Relaxed surfaces of YS2Cu (P3m1)

Miller indices refer to the conventional cell with roughly a = 4.0 Å, c = 6.2 Å. A slab's termination, or an adsorbate's site, needn't be the most stable one. Unless it was free, the lattice is the bulk crystal's, which may come from another functional.

A (0001) slab (6 Cu, 12 S and 6 Y atoms), relaxed in r2SCAN with the first 12 atoms held:
24
Lattice="3.9107 0 0 0 6.7736 0 0 0 33.6474" pbc="T T F"
S 0 2.258 13.04
S 1.955 5.645 13.04
Cu 1.955 1.129 13.766
Cu 0 4.516 13.766
S 1.955 1.129 16.052
S 0 4.516 16.052
Y 0 0 17.486
Y 1.955 3.387 17.486
S 0 2.258 19.155
S 1.955 5.645 19.155
Cu 1.955 1.129 19.882
Cu 0 4.516 19.882
Cu 1.955 5.67 9.469
S 0 4.566 9.784
S 1.955 1.113 9.889
Y 0 0.04 11.443
Y 1.955 3.355 11.387
S 0 4.577 22.134
S 1.955 1.065 22.151
Y 1.955 3.351 23.548
Y 0 0.035 23.681
S 0 2.295 25.153
S 1.955 5.579 25.301
Cu 0 4.48 25.611

A (11-20) slab (7 Cu, 14 S and 7 Y atoms), relaxed in r2SCAN:
28
Lattice="6.1158 0 0 0 6.7736 0 0 0 27.0322" pbc="T T F"
S 4.725 2.077 7.467
S 1.594 4.551 7.709
Y 0.06 6.723 7.835
Cu 2.707 2.66 8.217
Y 6.025 3.324 9.453
S 1.646 1.122 9.62
Cu 2.342 5.609 9.619
S 4.634 5.632 9.58
S 4.631 2.237 11.531
Cu 2.351 2.285 11.611
S 1.58 4.493 11.569
Y 6.058 6.749 11.592
S 1.607 1.109 13.516
Y 6.035 3.368 13.516
Cu 2.31 5.612 13.516
S 4.597 5.629 13.516
Cu 2.351 2.285 15.421
Y 6.058 6.749 15.441
S 4.631 2.237 15.501
S 1.58 4.493 15.464
S 1.646 1.122 17.412
Cu 2.342 5.609 17.413
S 4.634 5.632 17.452
Y 6.025 3.324 17.579
Cu 2.707 2.66 18.815
Y 0.06 6.723 19.197
S 1.594 4.551 19.323
S 4.725 2.077 19.565

A (0001) slab (3 Cu, 6 S and 3 Y atoms), relaxed in r2SCAN with the first 4 atoms held:
12
Lattice="3.9107 0 0 -1.9554 3.3868 0 0 0 31.361" pbc="T T F"
S 1.955 1.129 13.766
Y 0 0 15.199
S 0 2.258 16.869
Cu 1.955 1.129 17.595
S 1.955 1.129 7.614
Y 0 0 8.913
S 0 2.258 10.776
Cu 1.955 1.129 11.411
S 1.955 1.129 19.898
Y 0 0 21.284
S 0 2.258 23.176
Cu 1.955 1.129 23.363

A (01-12) slab (7 Cu, 14 S and 7 Y atoms), relaxed in r2SCAN with the first 12 atoms held:
28
Lattice="3.9107 0 0 0 9.126 0 0 0 29.708" pbc="T T F"
S 1.955 6.971 12.189
Cu 0 8.295 12.407
Y 0 5.014 12.672
S 1.955 3.215 12.979
S 0 0.358 14.459
Cu 1.955 1.683 14.676
Y 1.955 7.528 14.942
S 0 5.729 15.249
S 1.955 2.872 16.729
Cu 0 4.197 16.946
Y 0 0.915 17.211
S 1.955 8.243 17.519
S 1.955 1.907 7.67
Cu 0 2.971 8.144
S 1.955 7.251 8.215
Y 0 8.957 8.254
S 0 4.471 9.899
Cu 1.955 5.876 10.043
Y 1.955 2.511 10.423
S 0 0.69 10.732
S 0 5.357 18.984
Cu 1.955 6.748 19.235
Y 1.955 3.406 19.551
S 0 1.615 19.802
Cu 0 8.782 20.831
S 1.955 7.813 21.318
Y 0 5.897 21.612
S 1.955 4.186 22.096

A (01-11) slab (5 Cu, 10 S and 5 Y atoms), relaxed in r2SCAN with the first 4 atoms held:
20
Lattice="3.9107 0 0 -1.9554 6.991 0 0 0 28.259" pbc="T T F"
S 1.955 1.463 13.576
Y 0 3.264 13.869
S 1.955 5.271 14.048
Cu 0 6.453 14.683
S 0 5.078 7.367
Cu 0 2.916 7.938
Y 1.955 6.689 7.978
S 1.955 1.769 8.056
S 1.955 6.843 10.638
Y 1.955 1.693 10.794
S 0 3.649 11.197
Cu 1.955 4.813 11.669
S 0 3.168 16.615
Y 1.955 4.944 16.774
S 0 6.964 17.002
Cu 0 1.176 17.676
S 1.955 4.833 19.611
Y 0 6.65 19.621
Cu 1.955 2.626 19.823
S 0 1.522 20.01
